Relaxed surfaces of MgSe (P63/mmc)

Miller indices refer to the conventional cell with roughly a = 3.9 Å, c = 19.1 Å. A slab's termination, or an adsorbate's site, needn't be the most stable one. Unless it was free, the lattice is the bulk crystal's, which may come from another functional.

A (10-10) slab (24 Mg and 24 Se atoms), relaxed in r2SCAN+rVV10:
48
Lattice="3.8501 0 0 0 18.9848 0 0 0 30.9915" pbc="T T F"
Se 0 14.239 7.257
Mg 1.925 12.771 8.392
Mg 1.925 15.706 8.392
Se 0 11.034 9.36
Se 0 17.443 9.36
Mg 1.925 9.656 10.579
Mg 1.925 18.821 10.579
Se 1.925 14.239 10.675
Se 0 1.587 11.472
Se 0 7.906 11.472
Mg 0 12.599 11.587
Mg 0 15.878 11.587
Mg 1.925 2.943 12.738
Mg 1.925 6.549 12.738
Se 1.925 11.095 12.803
Se 1.925 17.382 12.803
Se 0 4.746 13.535
Mg 0 0.048 13.729
Mg 0 9.444 13.729
Se 0 14.239 13.965
Se 1.925 1.553 14.939
Se 1.925 7.939 14.939
Mg 1.925 12.654 15.018
Mg 1.925 15.823 15.018
Mg 0 3.162 15.974
Mg 0 6.331 15.974
Se 0 11.046 16.053
Se 0 17.431 16.053
Se 1.925 4.746 17.026
Mg 1.925 9.541 17.263
Mg 1.925 18.936 17.263
Se 1.925 14.239 17.456
Se 0 1.603 18.189
Se 0 7.889 18.189
Mg 0 12.436 18.254
Mg 0 16.041 18.254
Mg 1.925 3.107 19.405
Mg 1.925 6.386 19.405
Se 1.925 11.079 19.52
Se 1.925 17.398 19.52
Se 0 4.746 20.317
Mg 0 0.163 20.413
Mg 0 9.329 20.413
Se 1.925 1.541 21.632
Se 1.925 7.951 21.632
Mg 0 3.278 22.6
Mg 0 6.214 22.6
Se 1.925 4.746 23.735

A (1 1 -2 12) slab (54 Mg and 54 Se atoms), relaxed in r2SCAN+rVV10:
108
Lattice="6.6686 0 0 0 29.9009 0 0 0 24.1277" pbc="T T F"
Se 0.302 3.075 7.101
Se 2.153 8.066 7.084
Se 4.277 13.04 7.068
Se 6.367 18.026 7.101
Se 4.515 23.016 7.084
Se 2.391 27.99 7.068
Mg 1.412 0.562 7.407
Mg 3.143 10.57 7.437
Mg 5.257 15.512 7.407
Mg 3.526 25.521 7.437
Mg 1.103 5.581 7.455
Mg 5.566 20.531 7.455
Se 5.548 6.466 8.334
Se 1.12 21.416 8.334
Se 3.519 1.564 8.398
Se 1.014 11.521 8.376
Se 3.15 16.514 8.398
Se 5.654 26.471 8.376
Mg 4.831 3.844 8.452
Mg 0.147 8.912 8.507
Mg 2.288 13.906 8.516
Mg 1.837 18.794 8.452
Mg 6.521 23.863 8.507
Mg 4.381 28.856 8.516
Mg 5.462 12.529 9.447
Mg 1.207 27.479 9.447
Se 0.016 0.031 9.538
Mg 3.333 7.536 9.453
Se 4.511 9.967 9.531
Se 6.653 14.981 9.538
Mg 3.336 22.486 9.453
Se 2.157 24.917 9.531
Mg 1.222 2.615 9.629
Se 2.377 5.034 9.623
Mg 5.447 17.566 9.629
Se 4.292 19.984 9.623
Mg 6.628 6.039 10.768
Mg 2.115 11.037 10.786
Mg 0.04 20.99 10.768
Mg 4.554 25.988 10.786
Mg 4.415 1.091 10.867
Se 5.62 3.522 10.924
Se 1.125 8.516 10.898
Se 3.319 13.495 10.915
Mg 2.254 16.042 10.867
Se 1.048 18.473 10.924
Se 5.544 23.466 10.898
Se 3.349 28.446 10.915
Se 4.449 7.053 12.039
Se 2.219 22.003 12.039
Se 2.219 2.027 12.089
Mg 3.334 4.54 12.064
Mg 5.561 9.523 12.075
Se 6.603 12.015 12.064
Mg 5.561 14.507 12.052
Se 4.449 16.977 12.089
Mg 3.334 19.49 12.064
Mg 1.108 24.473 12.075
Se 0.065 26.965 12.064
Mg 1.108 29.458 12.052
Se 5.544 0.564 13.23
Se 1.048 5.557 13.204
Se 3.319 10.535 13.213
Se 1.125 15.514 13.23
Se 5.62 20.507 13.204
Se 3.349 25.485 13.213
Mg 2.254 7.988 13.261
Mg 2.115 12.992 13.341
Mg 4.415 22.938 13.261
Mg 4.554 27.943 13.341
Mg 0.04 3.04 13.36
Mg 6.628 17.99 13.36
Se 4.292 4.046 14.505
Mg 5.447 6.464 14.499
Se 2.377 18.996 14.505
Mg 1.222 21.414 14.499
Se 6.653 9.049 14.59
Se 4.511 14.063 14.597
Se 0.016 23.999 14.59
Se 2.157 29.013 14.597
Mg 3.336 1.544 14.675
Mg 5.462 11.501 14.681
Mg 3.333 16.494 14.675
Mg 1.207 26.451 14.681
Mg 6.521 0.167 15.621
Mg 2.288 10.124 15.612
Mg 0.147 15.118 15.621
Mg 4.381 25.074 15.612
Mg 1.837 5.236 15.676
Se 3.15 7.516 15.729
Mg 4.831 20.186 15.676
Se 3.519 22.466 15.729
Se 1.12 2.613 15.793
Se 1.014 12.509 15.751
Se 5.548 17.564 15.793
Se 5.654 27.459 15.751
Mg 5.566 3.499 16.673
Mg 5.257 8.517 16.721
Mg 3.143 13.46 16.69
Mg 1.103 18.449 16.673
Mg 1.412 23.468 16.721
Mg 3.526 28.41 16.69
Se 4.515 1.013 17.044
Se 6.367 6.004 17.027
Se 2.153 15.964 17.044
Se 0.302 20.954 17.027
Se 4.277 10.99 17.059
Se 2.391 25.941 17.059

A (21-30) slab (54 Mg and 54 Se atoms), relaxed in r2SCAN+rVV10:
108
Lattice="10.1865 0 0 0 18.9848 0 0 0 26.9225" pbc="T T F"
Se 0.494 14.239 7.101
Se 4.431 11.01 7.928
Se 4.431 17.467 7.928
Mg 2.286 12.595 7.982
Mg 2.286 15.882 7.982
Se 6.967 14.239 8.224
Mg 6.441 0.057 8.72
Mg 6.441 9.435 8.72
Se 8.572 1.684 8.775
Se 8.572 7.809 8.775
Mg 9.033 12.774 8.919
Mg 9.033 15.703 8.919
Se 2.449 4.746 9.337
Se 0.768 11.015 9.28
Se 0.768 17.462 9.28
Mg 0.466 3.12 9.569
Mg 0.466 6.373 9.569
Mg 3.057 9.712 9.753
Mg 5.417 12.677 9.765
Se 3.194 14.239 9.802
Mg 5.417 15.801 9.765
Mg 3.057 18.766 9.753
Se 4.956 1.619 10.055
Se 4.956 7.874 10.055
Se 7.39 11.084 10.483
Se 7.39 17.393 10.483
Mg 7.183 2.942 10.611
Mg 7.183 6.551 10.611
Mg 9.425 0.071 10.798
Mg 9.425 9.421 10.798
Se 9.177 4.746 10.987
Se 9.641 14.239 11.073
Se 1.421 1.499 11.31
Se 1.421 7.993 11.31
Mg 1.532 12.577 11.437
Mg 1.532 15.901 11.437
Mg 3.451 3.189 11.594
Mg 3.451 6.304 11.594
Se 3.7 11.097 11.855
Se 3.7 17.38 11.855
Se 5.677 4.746 11.983
Mg 5.757 0.063 12.168
Mg 5.757 9.43 12.168
Se 6.001 14.239 12.17
Se 7.973 1.527 12.674
Se 7.973 7.965 12.674
Mg 8.097 12.633 12.696
Mg 8.097 15.844 12.696
Mg 10.059 3.16 13.111
Mg 10.059 6.332 13.111
Se 0.048 11.101 13.095
Se 0.048 17.376 13.095
Se 2.048 4.746 13.367
Mg 2.183 0 13.461
Mg 2.183 9.492 13.461
Se 2.318 14.239 13.555
Se 4.318 1.608 13.828
Se 4.318 7.884 13.828
Mg 4.493 12.652 13.812
Mg 4.493 15.825 13.812
Mg 6.455 3.14 14.227
Mg 6.455 6.352 14.227
Se 6.58 11.02 14.249
Se 6.58 17.458 14.249
Se 8.551 4.746 14.752
Mg 8.795 9.555 14.754
Mg 8.795 18.922 14.754
Se 8.875 14.239 14.939
Se 0.665 1.605 15.068
Se 0.665 7.887 15.068
Mg 0.915 12.681 15.328
Mg 0.915 15.796 15.328
Mg 2.833 3.084 15.485
Mg 2.833 6.408 15.485
Se 2.945 10.992 15.612
Se 2.945 17.485 15.612
Se 4.911 4.746 15.85
Se 5.375 14.239 15.936
Mg 5.127 9.564 16.125
Mg 5.127 18.914 16.125
Mg 7.369 12.434 16.312
Mg 7.369 16.043 16.312
Se 7.162 1.591 16.439
Se 7.162 7.901 16.439
Se 9.596 11.111 16.867
Se 9.596 17.366 16.867
Se 1.172 4.746 17.12
Mg 1.309 0.219 17.169
Mg 9.135 3.184 17.157
Mg 9.135 6.308 17.157
Mg 1.309 9.273 17.169
Mg 3.9 12.612 17.353
Mg 3.9 15.865 17.353
Se 3.597 1.522 17.643
Se 3.597 7.97 17.643
Se 1.917 14.239 17.586
Mg 5.519 3.281 18.003
Mg 5.519 6.211 18.003
Se 5.98 11.176 18.147
Se 5.98 17.301 18.147
Mg 8.111 9.55 18.203
Mg 8.111 18.928 18.203
Se 7.585 4.746 18.698
Mg 2.08 3.103 18.94
Mg 2.08 6.39 18.94
Se 10.121 1.518 18.995
Se 10.121 7.975 18.995
Se 3.872 4.746 19.822

A (10-12) slab (24 Mg and 24 Se atoms), relaxed in r2SCAN+rVV10:
48
Lattice="3.8501 0 0 0 20.1219 0 0 0 26.9072" pbc="T T F"
Se 1.925 14.385 7.14
Se 1.925 0.85 7.188
Mg 0 12.615 7.764
Se 1.925 10.703 8.149
Mg 0 1.83 8.523
Mg 0 15.393 8.657
Mg 0 8.964 8.869
Mg 1.925 19.283 8.986
Se 1.925 7.058 9.155
Mg 0 5.304 9.929
Se 1.925 16.878 10.03
Se 1.925 3.416 10.128
Se 0 13.391 10.414
Se 0 0.014 10.545
Mg 1.925 11.481 10.736
Se 0 9.693 11.411
Mg 1.925 7.824 11.754
Mg 0 17.837 11.836
Mg 1.925 1.25 11.924
Mg 1.925 14.516 11.927
Se 0 6.033 12.447
Mg 1.925 4.212 12.857
Se 0 2.349 13.434
Se 0 15.713 13.384
Se 1.925 12.247 13.474
Se 1.925 19.006 13.523
Mg 0 10.385 14.05
Se 1.925 8.564 14.46
Mg 0 0.081 14.98
Mg 0 13.346 14.984
Mg 1.925 16.882 15.071
Mg 0 6.773 15.153
Se 1.925 4.903 15.497
Mg 0 3.116 16.171
Se 1.925 14.583 16.362
Se 1.925 1.205 16.493
Se 0 11.181 16.78
Se 0 17.84 16.877
Mg 1.925 9.293 16.979
Se 0 7.539 17.752
Mg 0 15.435 17.921
Mg 1.925 5.633 18.039
Mg 1.925 19.326 18.25
Mg 1.925 12.767 18.384
Se 0 3.894 18.758
Mg 1.925 1.982 19.143
Se 0 13.746 19.719
Se 0 0.212 19.767
